Relaxed structures from a DFT study of these cases:
- the reaction Hf(NEtMe)4 → Hf(NEtMe)3* + NEtMe* (Hf(NEtMe)4 = tetrakis(ethylmethylamido)hafnium) on amorphous Al2O3 with 7.2 OH per nm²
- the reaction Hf(NEtMe)4 → HfC12H32N4(H)* (in which the surface's O-H bond parts, with what it took from the surface in brackets; Hf(NEtMe)4 = tetrakis(ethylmethylamido)hafnium) on amorphous Al2O3 with 7.2 OH per nm²
- tetrakis(ethylmethylamido)hafnium adsorbed on amorphous Al2O3 with 7.2 OH per nm²
- the reaction O-H* + Hf(NEtMe)4 → O-Hf(NEtMe)3* + HNEtMe (Hf(NEtMe)4 = tetrakis(ethylmethylamido)hafnium) on amorphous Al2O3 with 7.2 OH per nm²

They can include metastable forms and reference structures, such as a clean host or a free molecule. Learned potentials proposed many of the starting structures, and made any amorphous part.

A slab (Al72C12H60HfN4O122), relaxed in r2SCAN+rVV10 with the first 104 atoms held:
271
Lattice="14.9465 0 0 -0.4733 14.8365 0 0 0 35" pbc="T T F"
H 10.179 3.767 6
H 2.469 11.185 6
H 1.038 0.044 6.198
H 8.275 7.462 6.198
H 3.041 3.541 6.731
H 10.277 10.959 6.731
O 0.355 0.411 6.761
O 10.582 3.503 6.828
O 7.592 7.829 6.761
O 2.872 10.921 6.828
H 12.92 3.476 7.071
H 5.21 10.894 7.071
O 3.419 3.941 7.52
O 10.655 11.36 7.52
H 5.532 0.909 7.611
H 12.769 8.327 7.611
O 12.959 4.206 7.703
H 6.51 6.627 7.696
O 5.249 11.624 7.703
H 13.746 14.045 7.696
O 0.908 3.279 7.923
O 9.609 5.759 7.856
O 8.144 10.697 7.923
O 1.899 13.177 7.856
O 2.869 1.349 8.008
O 5.553 1.782 8.013
O 10.106 8.767 8.008
O 12.79 9.2 8.013
O 9.796 0.95 8.106
Al 0.861 1.464 8.097
Al 9.611 2.621 8.104
O 7.967 3.343 8.13
Al 11.228 4.802 8.081
O 2.086 8.368 8.106
Al 8.097 8.882 8.097
Al 1.901 10.039 8.104
O 0.257 10.761 8.13
Al 3.518 12.22 8.081
O 6.422 5.827 8.281
O 13.659 13.245 8.281
Al 8.092 5.105 8.485
Al 0.382 12.523 8.485
Al 4.02 2.601 8.626
O 11.853 6.381 8.639
Al 11.257 10.019 8.626
O 4.143 13.8 8.639
O 14.058 1.818 8.656
O 6.348 9.236 8.656
Al 2.06 4.405 8.78
Al 10.14 7.227 8.85
Al 9.296 11.824 8.78
Al 2.43 14.646 8.85
Al 14.329 3.702 8.858
Al 6.62 11.12 8.858
O 3.364 5.818 9.201
O 10.6 13.236 9.201
Al 6.812 2.434 9.336
O 10.482 3.667 9.326
Al 14.048 9.853 9.336
O 2.772 11.086 9.326
Al 10.332 0.011 9.432
O 1.192 0.202 9.424
Al 2.622 7.429 9.432
O 8.428 7.62 9.424
O 5.396 3.583 9.509
O 0.506 5.039 9.528
Al 5.085 5.312 9.5
O 12.633 11.001 9.509
O 7.743 12.458 9.528
Al 12.322 12.73 9.5
O 2.82 3.28 9.972
O 10.057 10.698 9.972
Al 12.64 7.015 10.114
Al 4.93 14.433 10.114
O 6.635 0.832 10.174
Al 13.199 1.684 10.16
O 8.344 5.219 10.245
O 13.872 8.251 10.174
Al 5.489 9.102 10.16
O 0.634 12.638 10.245
O 11.574 0.961 10.329
O 3.864 8.38 10.329
O 13.266 3.426 10.36
O 5.556 10.844 10.36
O 3.74 0.205 10.503
O 10.977 7.623 10.503
O 8.234 2.634 10.619
O 0.524 10.052 10.619
Al 7.493 6.852 10.739
O 1.411 7.275 10.674
Al -0.216 14.27 10.739
O 8.648 14.694 10.674
Al 9.451 3.925 10.782
Al 1.741 11.344 10.782
O 5.783 6.028 10.955
O 13.02 13.446 10.955
O 13.334 5.786 11.122
O 5.624 13.205 11.122
Al 0.322 5.853 11.183
Al 7.559 13.271 11.183
O 14.385 0.993 11.252
O 6.675 8.411 11.252
Al 7.978 1.094 11.604
Al 0.268 8.512 11.604
Al 2.665 3.555 11.642
Al 12.507 4.326 11.696
Al 9.873 10.919 11.669
Al 4.811 11.747 11.696
O 10.698 4.453 11.968
O 3.006 11.878 11.953
Al 2.948 0.413 12.088
Al 11.047 0.937 12.069
Al 10.104 7.819 12.058
Al 3.36 8.342 12.09
O 1.128 4.378 12.193
O 8.601 6.827 12.207
O 8.368 11.856 12.175
O 0.918 14.36 12.211
O 9.61 9.419 12.427
O 4.006 4.338 12.504
O 9.546 1.709 12.569
O 2.829 2.102 12.586
O 12.364 2.071 12.649
O 0.142 6.927 12.616
O 1.856 9.125 12.57
O 11.225 11.695 12.566
O 7.37 14.357 12.618
Al 5.186 5.755 12.688
O 4.685 9.447 12.688
Al 12.404 13.173 12.711
O 6.628 1.702 12.766
O 13.887 9.134 12.799
Al 13.948 1.246 12.892
Al 6.303 8.662 12.901
O 10.973 14.367 13.033
O 3.718 6.915 13.069
O 11.343 7.334 13.189
O 3.672 14.601 13.185
O 13.913 12.209 13.305
O 6.626 4.759 13.353
O 12.688 4.528 13.507
O 6.231 7.068 13.535
O 5.012 11.941 13.506
O 13.481 14.498 13.537
Al 7.808 6.263 13.714
Al 0.118 13.711 13.703
Al 5.443 0.767 13.78
Al 6.638 3.099 13.846
Al 10.806 4.802 13.822
Al 12.623 8.295 13.819
Al 13.916 10.562 13.83
Al 7.981 11.25 13.823
Al 3.157 12.291 13.804
Al 0.681 3.862 13.871
O 14.493 2.516 13.965
Al 3.672 3.42 14.039
O 6.83 9.921 13.982
Al 9.472 2.032 14.309
Al 0.317 6.91 14.319
Al 1.791 9.487 14.311
Al 11.033 11.177 14.294
O 1.433 12.603 14.346
Al 7.609 14.274 14.311
Al 12.574 2.809 14.449
O 9.09 5.132 14.379
O 5.054 2.43 14.515
O 12.328 9.981 14.544
Al 4.866 10.196 14.458
O 3.109 10.603 14.54
O 10.801 3.13 14.559
H 8.668 4.228 14.7
H 1.014 11.687 14.665
O 8.066 2.893 14.819
O 2.049 3.132 14.788
O 0.092 5.227 14.793
O 0.398 10.385 14.809
O 9.392 10.614 14.76
O 7.374 12.599 14.779
O 9.538 0.313 14.876
O 3.951 5.075 14.915
Al 3.491 6.975 14.929
O 13.601 7.248 14.916
O 8.571 7.459 14.901
O 1.774 7.765 14.882
Al 10.815 14.399 14.936
O 5.949 14.623 14.919
O 1.316 0.029 14.952
O 11.349 12.722 15.014
Al 13.149 5.464 15.063
Al 5.493 12.837 15.082
O 12.391 1.107 15.169
O 4.588 8.508 15.194
O 11.375 5.742 15.295
O 3.72 13.172 15.342
Al 8.851 9.082 15.543
Al 1.526 1.64 15.629
Al 9.877 6.537 15.831
Al 2.191 13.939 15.844
H 13.007 0.969 15.899
O 13.106 3.822 15.936
H 3.975 5.023 15.887
O 5.436 11.194 15.943
H 4.805 8.423 16.131
O 10.362 8.31 16.237
O 3.034 0.897 16.344
H 13.907 3.439 16.344
H 6.261 10.813 16.308
H 13.979 12.44 16.576
O 0.278 2.123 16.749
O 3.546 6.681 16.699
H 3.769 1.252 16.842
O 7.738 9.633 16.769
H 11.663 12.407 16.835
O 10.674 14.484 16.84
H 13.286 14.043 16.851
H 10.733 0.505 17.009
H 10.88 8.599 16.988
H 8.357 13.504 17.188
O 9.246 5.948 17.318
H 2.891 7.105 17.251
H 12.865 10.512 17.299
C 13.466 13.071 17.309
O 1.572 13.245 17.297
H 7.493 8.991 17.439
H 1.88 12.367 17.523
H 9.354 5.033 17.572
H 7.74 11.913 17.636
H 0.312 1.804 17.651
N 12.187 12.458 17.726
H 10.364 10.453 17.979
C 7.959 12.917 18.018
H 11.297 2.662 18.144
C 12.446 11.063 18.152
H 14.142 13.198 18.151
H 8.901 2.006 18.3
H 7.017 13.388 18.33
H 13.18 0.992 18.417
C 11.201 10.379 18.68
H 11.407 9.324 18.885
H 13.217 11.085 18.925
Hf 10.654 13.867 18.903
C 11.45 2.123 19.101
H 13.559 2.576 19.082
N 8.934 12.851 19.102
N 10.542 0.998 19.215
C 9.166 1.459 19.224
C 12.909 1.708 19.205
H 8.476 0.621 19.323
H 10.875 10.832 19.616
H 8.245 11.003 19.803
H 11.235 2.862 19.89
H 13.645 12.95 20.047
H 8.979 2.15 20.06
H 13.119 1.242 20.17
C 8.498 12 20.199
H 6.418 12.636 20.36
N 11.716 13.465 20.614
H 9.34 11.862 20.883
C 7.31 12.55 20.981
C 13.068 13.087 20.963
H 12.695 10.976 21.301
H 7.54 13.539 21.384
H 13.557 13.912 21.51
H 9.986 14.311 21.481
C 13.175 11.817 21.807
H 7.068 11.888 21.815
C 10.967 13.923 21.777
H 14.222 11.562 21.981
H 11.489 14.742 22.296
H 10.786 13.122 22.506
H 12.699 11.938 22.781

A slab (Al72C12H60HfN4O122), relaxed in r2SCAN+rVV10 with the first 104 atoms held:
271
Lattice="14.9465 0 0 -0.4733 14.8365 0 0 0 35" pbc="T T F"
H 10.179 3.767 6
H 2.469 11.185 6
H 1.038 0.044 6.198
H 8.275 7.462 6.198
H 3.041 3.541 6.731
H 10.277 10.959 6.731
O 0.355 0.411 6.761
O 10.582 3.503 6.828
O 7.592 7.829 6.761
O 2.872 10.921 6.828
H 12.92 3.476 7.071
H 5.21 10.894 7.071
O 3.419 3.941 7.52
O 10.655 11.36 7.52
H 5.532 0.909 7.611
H 12.769 8.327 7.611
O 12.959 4.206 7.703
H 6.51 6.627 7.696
O 5.249 11.624 7.703
H 13.746 14.045 7.696
O 0.908 3.279 7.923
O 9.609 5.759 7.856
O 8.144 10.697 7.923
O 1.899 13.177 7.856
O 2.869 1.349 8.008
O 5.553 1.782 8.013
O 10.106 8.767 8.008
O 12.79 9.2 8.013
O 9.796 0.95 8.106
Al 0.861 1.464 8.097
Al 9.611 2.621 8.104
O 7.967 3.343 8.13
Al 11.228 4.802 8.081
O 2.086 8.368 8.106
Al 8.097 8.882 8.097
Al 1.901 10.039 8.104
O 0.257 10.761 8.13
Al 3.518 12.22 8.081
O 6.422 5.827 8.281
O 13.659 13.245 8.281
Al 8.092 5.105 8.485
Al 0.382 12.523 8.485
Al 4.02 2.601 8.626
O 11.853 6.381 8.639
Al 11.257 10.019 8.626
O 4.143 13.8 8.639
O 14.058 1.818 8.656
O 6.348 9.236 8.656
Al 2.06 4.405 8.78
Al 10.14 7.227 8.85
Al 9.296 11.824 8.78
Al 2.43 14.646 8.85
Al 14.329 3.702 8.858
Al 6.62 11.12 8.858
O 3.364 5.818 9.201
O 10.6 13.236 9.201
Al 6.812 2.434 9.336
O 10.482 3.667 9.326
Al 14.048 9.853 9.336
O 2.772 11.086 9.326
Al 10.332 0.011 9.432
O 1.192 0.202 9.424
Al 2.622 7.429 9.432
O 8.428 7.62 9.424
O 5.396 3.583 9.509
O 0.506 5.039 9.528
Al 5.085 5.312 9.5
O 12.633 11.001 9.509
O 7.743 12.458 9.528
Al 12.322 12.73 9.5
O 2.82 3.28 9.972
O 10.057 10.698 9.972
Al 12.64 7.015 10.114
Al 4.93 14.433 10.114
O 6.635 0.832 10.174
Al 13.199 1.684 10.16
O 8.344 5.219 10.245
O 13.872 8.251 10.174
Al 5.489 9.102 10.16
O 0.634 12.638 10.245
O 11.574 0.961 10.329
O 3.864 8.38 10.329
O 13.266 3.426 10.36
O 5.556 10.844 10.36
O 3.74 0.205 10.503
O 10.977 7.623 10.503
O 8.234 2.634 10.619
O 0.524 10.052 10.619
Al 7.493 6.852 10.739
O 1.411 7.275 10.674
Al -0.216 14.27 10.739
O 8.648 14.694 10.674
Al 9.451 3.925 10.782
Al 1.741 11.344 10.782
O 5.783 6.028 10.955
O 13.02 13.446 10.955
O 13.334 5.786 11.122
O 5.624 13.205 11.122
Al 0.322 5.853 11.183
Al 7.559 13.271 11.183
O 14.385 0.993 11.252
O 6.675 8.411 11.252
Al 7.978 1.094 11.604
Al 0.268 8.512 11.604
Al 2.663 3.564 11.642
Al 9.904 10.974 11.643
Al 12.514 4.327 11.705
Al 4.801 11.749 11.7
O 10.708 4.463 11.954
O 2.998 11.868 11.95
Al 2.942 0.425 12.088
Al 11.049 0.919 12.084
Al 10.179 7.832 12.09
Al 3.345 8.329 12.083
O 1.126 4.374 12.204
O 8.621 6.936 12.211
O 8.369 11.794 12.192
O 0.908 14.377 12.204
O 4.007 4.338 12.506
O 11.254 11.75 12.504
O 9.552 1.709 12.56
O 2.816 2.115 12.583
O 0.146 6.919 12.62
O 1.842 9.118 12.57
O 10.062 9.522 12.579
O 7.378 14.339 12.614
O 12.364 2.031 12.672
Al 5.188 5.747 12.69
O 4.649 9.447 12.673
Al 12.422 13.178 12.686
O 6.651 1.702 12.777
O 13.904 9.104 12.802
Al 13.962 1.23 12.901
Al 6.248 8.655 12.898
O 3.717 6.914 13.072
O 10.952 14.333 13.062
O 11.389 7.202 13.176
O 3.676 14.641 13.175
O 6.648 4.773 13.323
O 13.893 12.187 13.301
O 12.701 4.528 13.514
O 6.232 7.066 13.534
O 4.994 11.932 13.504
O 13.472 14.473 13.525
Al 7.825 6.293 13.715
Al 0.136 13.711 13.713
Al 5.436 0.792 13.787
Al 6.647 3.118 13.837
Al 10.84 4.854 13.815
Al 12.664 8.193 13.803
Al 13.841 10.547 13.789
Al 3.112 12.276 13.81
Al 0.692 3.813 13.887
Al 7.921 11.255 13.871
O 14.476 2.502 13.968
Al 3.661 3.411 14.045
O 6.781 9.921 13.962
Al 10.899 10.85 14.05
Al 9.478 2.064 14.303
O 9.115 5.167 14.344
Al 0.341 6.853 14.324
Al 1.814 9.452 14.305
O 1.448 12.662 14.339
Al 7.575 14.297 14.318
O 5.065 2.453 14.503
Al 12.56 2.775 14.468
O 10.802 3.169 14.538
O 12.305 9.875 14.498
Al 4.856 10.208 14.465
O 3.089 10.589 14.554
H 8.685 4.251 14.662
O 8.084 2.952 14.799
O 2.058 3.086 14.816
O 0.113 5.184 14.806
O 0.383 10.405 14.781
O 9.291 10.536 14.79
H 0.788 11.356 14.79
O 7.351 12.621 14.795
O 9.482 0.349 14.858
O 3.935 5.069 14.916
Al 3.501 6.966 14.945
O 13.635 7.207 14.928
O 8.573 7.469 14.923
O 1.769 7.756 14.881
O 11.192 12.498 14.909
Al 10.712 14.395 14.932
O 5.927 14.638 14.916
O 1.256 0.069 14.966
Al 13.166 5.42 15.102
Al 5.464 12.852 15.084
O 12.3 1.075 15.19
O 4.588 8.51 15.182
O 11.393 5.753 15.339
O 3.715 13.176 15.319
Al 1.523 1.628 15.73
Al 8.773 9.056 15.666
Al 2.125 13.874 15.741
O 13.112 3.78 15.947
H 3.963 5.007 15.888
Al 9.869 6.517 15.863
O 5.417 11.207 15.937
H 11.203 12.437 15.881
H 12.609 0.973 16.101
H 4.87 8.415 16.102
O 2.969 0.769 16.449
H 13.917 3.396 16.36
O 10.287 8.301 16.36
H 6.217 10.818 16.351
H 13.421 13.407 16.42
O 3.555 6.665 16.697
O 10.677 14.078 16.683
O 0.342 2.248 16.84
O 7.583 9.613 16.797
H 14.114 11.885 17.002
H 1.764 11.968 16.99
H 10.842 8.574 17.093
H 14.076 9.638 17.125
O 1.638 12.928 17.142
H 3.574 0.996 17.157
H 10.076 14.581 17.231
O 9.172 5.878 17.29
H 3.007 7.168 17.299
C 13.481 12.733 17.295
H 12.467 12.34 17.476
H 0.136 1.762 17.641
H 9.307 4.972 17.56
H 1.302 8.603 17.648
H 7.425 9.111 17.599
H 3.313 9.778 17.594
H 13.562 0.373 17.971
C 14.29 9.31 18.145
H 13.861 8.313 18.275
C 0.841 9.27 18.403
C 2.929 10.38 18.438
N 1.489 10.566 18.351
H 3.462 11.335 18.402
N 14.022 13.401 18.452
H 3.421 13.791 18.504
H 13.793 9.987 18.846
C 13.252 14.548 18.847
Hf 0.744 12.423 19.153
H 12.234 14.258 19.158
H 1.025 8.778 19.377
H 3.237 9.862 19.363
H 3.9 0.33 19.637
C 3.364 14.065 19.558
H 0.468 0.792 19.677
C 14.401 0.489 19.962
H 4.266 13.666 20.042
N 2.138 13.565 20.149
H 13.827 1.379 20.229
H 12.776 12.17 20.403
N -0.219 11.602 20.779
H 14.025 14.705 20.855
H 1.588 10.623 21.221
H 12.93 10.581 21.157
C 13.33 11.612 21.163
C 1.996 14 21.533
H 2.464 0.267 21.576
C 0.582 10.746 21.637
H 0.142 9.741 21.734
H 1.021 13.666 21.894
H 4.061 13.886 22.249
H 3.136 12.389 22.423
C 13.048 12.221 22.537
C 3.076 13.477 22.479
H 13.425 13.245 22.592
H 0.705 11.148 22.652
H 11.974 12.242 22.731
H 13.516 11.647 23.338
H 2.84 13.755 23.509

A slab (Al72C12H60HfN4O122), relaxed in r2SCAN+rVV10 with the first 104 atoms held:
271
Lattice="14.9465 0 0 -0.4733 14.8365 0 0 0 35" pbc="T T F"
H 10.179 3.767 6
H 2.469 11.185 6
H 1.038 0.044 6.198
H 8.275 7.462 6.198
H 3.041 3.541 6.731
H 10.277 10.959 6.731
O 0.355 0.411 6.761
O 10.582 3.503 6.828
O 7.592 7.829 6.761
O 2.872 10.921 6.828
H 12.92 3.476 7.071
H 5.21 10.894 7.071
O 3.419 3.941 7.52
O 10.655 11.36 7.52
H 5.532 0.909 7.611
H 12.769 8.327 7.611
O 12.959 4.206 7.703
H 6.51 6.627 7.696
O 5.249 11.624 7.703
H 13.746 14.045 7.696
O 0.908 3.279 7.923
O 9.609 5.759 7.856
O 8.144 10.697 7.923
O 1.899 13.177 7.856
O 2.869 1.349 8.008
O 5.553 1.782 8.013
O 10.106 8.767 8.008
O 12.79 9.2 8.013
O 9.796 0.95 8.106
Al 0.861 1.464 8.097
Al 9.611 2.621 8.104
O 7.967 3.343 8.13
Al 11.228 4.802 8.081
O 2.086 8.368 8.106
Al 8.097 8.882 8.097
Al 1.901 10.039 8.104
O 0.257 10.761 8.13
Al 3.518 12.22 8.081
O 6.422 5.827 8.281
O 13.659 13.245 8.281
Al 8.092 5.105 8.485
Al 0.382 12.523 8.485
Al 4.02 2.601 8.626
O 11.853 6.381 8.639
Al 11.257 10.019 8.626
O 4.143 13.8 8.639
O 14.058 1.818 8.656
O 6.348 9.236 8.656
Al 2.06 4.405 8.78
Al 10.14 7.227 8.85
Al 9.296 11.824 8.78
Al 2.43 14.646 8.85
Al 14.329 3.702 8.858
Al 6.62 11.12 8.858
O 3.364 5.818 9.201
O 10.6 13.236 9.201
Al 6.812 2.434 9.336
O 10.482 3.667 9.326
Al 14.048 9.853 9.336
O 2.772 11.086 9.326
Al 10.332 0.011 9.432
O 1.192 0.202 9.424
Al 2.622 7.429 9.432
O 8.428 7.62 9.424
O 5.396 3.583 9.509
O 0.506 5.039 9.528
Al 5.085 5.312 9.5
O 12.633 11.001 9.509
O 7.743 12.458 9.528
Al 12.322 12.73 9.5
O 2.82 3.28 9.972
O 10.057 10.698 9.972
Al 12.64 7.015 10.114
Al 4.93 14.433 10.114
O 6.635 0.832 10.174
Al 13.199 1.684 10.16
O 8.344 5.219 10.245
O 13.872 8.251 10.174
Al 5.489 9.102 10.16
O 0.634 12.638 10.245
O 11.574 0.961 10.329
O 3.864 8.38 10.329
O 13.266 3.426 10.36
O 5.556 10.844 10.36
O 3.74 0.205 10.503
O 10.977 7.623 10.503
O 8.234 2.634 10.619
O 0.524 10.052 10.619
Al 7.493 6.852 10.739
O 1.411 7.275 10.674
Al -0.216 14.27 10.739
O 8.648 14.694 10.674
Al 9.451 3.925 10.782
Al 1.741 11.344 10.782
O 5.783 6.028 10.955
O 13.02 13.446 10.955
O 13.334 5.786 11.122
O 5.624 13.205 11.122
Al 0.322 5.853 11.183
Al 7.559 13.271 11.183
O 14.385 0.993 11.252
O 6.675 8.411 11.252
Al 7.978 1.094 11.604
Al 0.268 8.512 11.604
Al 2.663 3.529 11.648
Al 9.895 10.99 11.643
Al 12.511 4.331 11.697
Al 4.8 11.746 11.702
O 2.996 11.918 11.935
O 10.706 4.462 11.951
Al 2.94 0.381 12.093
Al 11.053 0.91 12.085
Al 10.179 7.839 12.088
Al 3.335 8.341 12.075
O 1.13 4.365 12.197
O 8.621 6.941 12.219
O 8.363 11.805 12.208
O 0.898 14.354 12.21
O 4 4.327 12.507
O 11.25 11.764 12.507
O 9.554 1.697 12.561
O 2.842 2.071 12.577
O 0.138 6.921 12.62
O 1.84 9.126 12.566
O 4.649 9.452 12.641
O 10.078 9.535 12.583
O 7.381 14.336 12.621
O 12.363 2.036 12.669
Al 5.174 5.747 12.679
Al 12.431 13.179 12.684
O 6.601 1.663 12.758
O 13.885 9.13 12.784
Al 13.969 1.251 12.895
Al 6.232 8.651 12.898
O 3.71 6.912 13.044
O 10.969 14.336 13.076
O 11.382 7.212 13.183
O 3.628 14.527 13.231
O 6.632 4.754 13.312
O 13.888 12.211 13.354
O 12.695 4.534 13.507
O 6.219 7.054 13.523
O 5.027 11.933 13.481
O 13.463 14.503 13.54
Al 7.803 6.274 13.704
Al 0.115 13.737 13.724
Al 5.408 0.741 13.809
Al 6.63 3.089 13.802
Al 10.832 4.855 13.805
Al 12.665 8.222 13.785
Al 3.261 12.418 13.812
Al 0.686 3.845 13.881
Al 13.9 10.546 13.852
Al 7.873 11.288 13.891
O 14.47 2.53 13.957
O 6.797 9.903 13.957
Al 10.878 10.823 14.025
Al 3.679 3.441 14.058
Al 9.486 2.041 14.301
O 9.106 5.157 14.326
Al 0.343 6.897 14.325
Al 1.799 9.525 14.302
Al 7.545 14.274 14.323
Al 12.556 2.793 14.447
Al 4.843 10.28 14.393
O 1.466 12.661 14.362
O 5.055 2.437 14.503
O 10.792 3.175 14.536
O 12.298 9.889 14.51
O 3.09 10.669 14.517
H 8.679 4.236 14.631
H 1.08 11.75 14.652
O 8.076 2.929 14.753
O 2.064 3.125 14.79
O 0.109 5.215 14.805
O 0.388 10.383 14.811
O 9.263 10.528 14.788
O 1.315 0.088 14.919
O 9.482 0.318 14.868
O 3.957 5.107 14.91
Al 3.504 7.009 14.909
O 13.623 7.225 14.922
O 1.786 7.782 14.873
O 11.067 12.49 14.935
O 7.355 12.627 14.887
Al 10.716 14.398 14.944
O 8.512 7.426 14.959
O 5.933 14.684 14.973
Al 13.163 5.443 15.081
O 4.577 8.549 15.112
O 12.268 1.11 15.203
O 11.384 5.748 15.334
O 3.722 13.18 15.464
Al 8.737 9.043 15.624
Al 5.526 12.953 15.63
Al 1.59 1.645 15.691
Al 9.849 6.495 15.847
O 13.111 3.795 15.941
H 4.005 5.047 15.88
O 5.42 11.105 15.934
H 10.968 12.385 15.893
Al 2.137 13.936 15.856
H 4.835 8.478 16.039
H 12.235 1.173 16.166
H 13.931 3.419 16.324
O 10.256 8.281 16.32
H 6.215 10.664 16.3
O 3.055 0.834 16.391
O 3.597 6.753 16.687
O 10.672 14.221 16.747
O 0.406 2.23 16.829
O 7.596 9.576 16.834
H 6.905 1.468 16.884
H 4.052 3.258 16.911
H 10.937 8.612 16.904
H 8.633 1.705 17.139
H 7.971 14.114 17.087
H 3.647 1.047 17.153
H 2.971 7.239 17.223
H 11.466 13.997 17.235
O 9.2 5.766 17.27
H 1.175 12.344 17.297
O 1.358 13.283 17.262
H 7.941 12.372 17.414
H 0.063 1.589 17.455
H 7.484 3.02 17.474
H 9.59 4.932 17.535
H 7.345 8.924 17.492
N 6.024 13.322 17.548
C 7.643 1.938 17.553
H 3.737 11.586 17.566
C 7.51 13.338 17.694
C 3.691 3.521 17.909
H 2.622 3.304 17.958
H 3.817 4.597 18.047
H 6.085 11.356 18.358
C 4.043 12.075 18.488
C 5.54 12.294 18.506
H 3.476 13.009 18.544
H 7.807 13.529 18.742
N 4.394 1.281 18.828
H 5.554 3.03 18.831
N 7.517 1.438 18.913
C 4.505 2.749 18.936
Hf 6.078 0.08 19.043
H 2.277 1.337 19.023
H 8.278 4.079 19.326
H 3.748 11.463 19.342
H 2.502 14.597 19.286
H 9.507 1.847 19.384
C 3.145 0.825 19.455
H 5.848 12.599 19.531
C 8.508 1.965 19.832
H 4.199 3.055 19.949
C 8.284 3.429 20.203
H 3.143 1.022 20.536
H 8.493 1.352 20.737
H 7.329 3.552 20.719
H 9.077 3.778 20.867
N 5.699 14.51 21.028
H 5.566 1.694 21.181
H 6.682 12.682 21.298
H 4.249 12.249 21.696
C 5.808 0.843 21.825
C 6.078 13.389 21.875
H 4.936 0.662 22.464
H 6.641 1.153 22.47
C 4.888 12.653 22.483
H 6.734 13.753 22.68
H 5.223 11.827 23.113
H 4.281 13.317 23.099
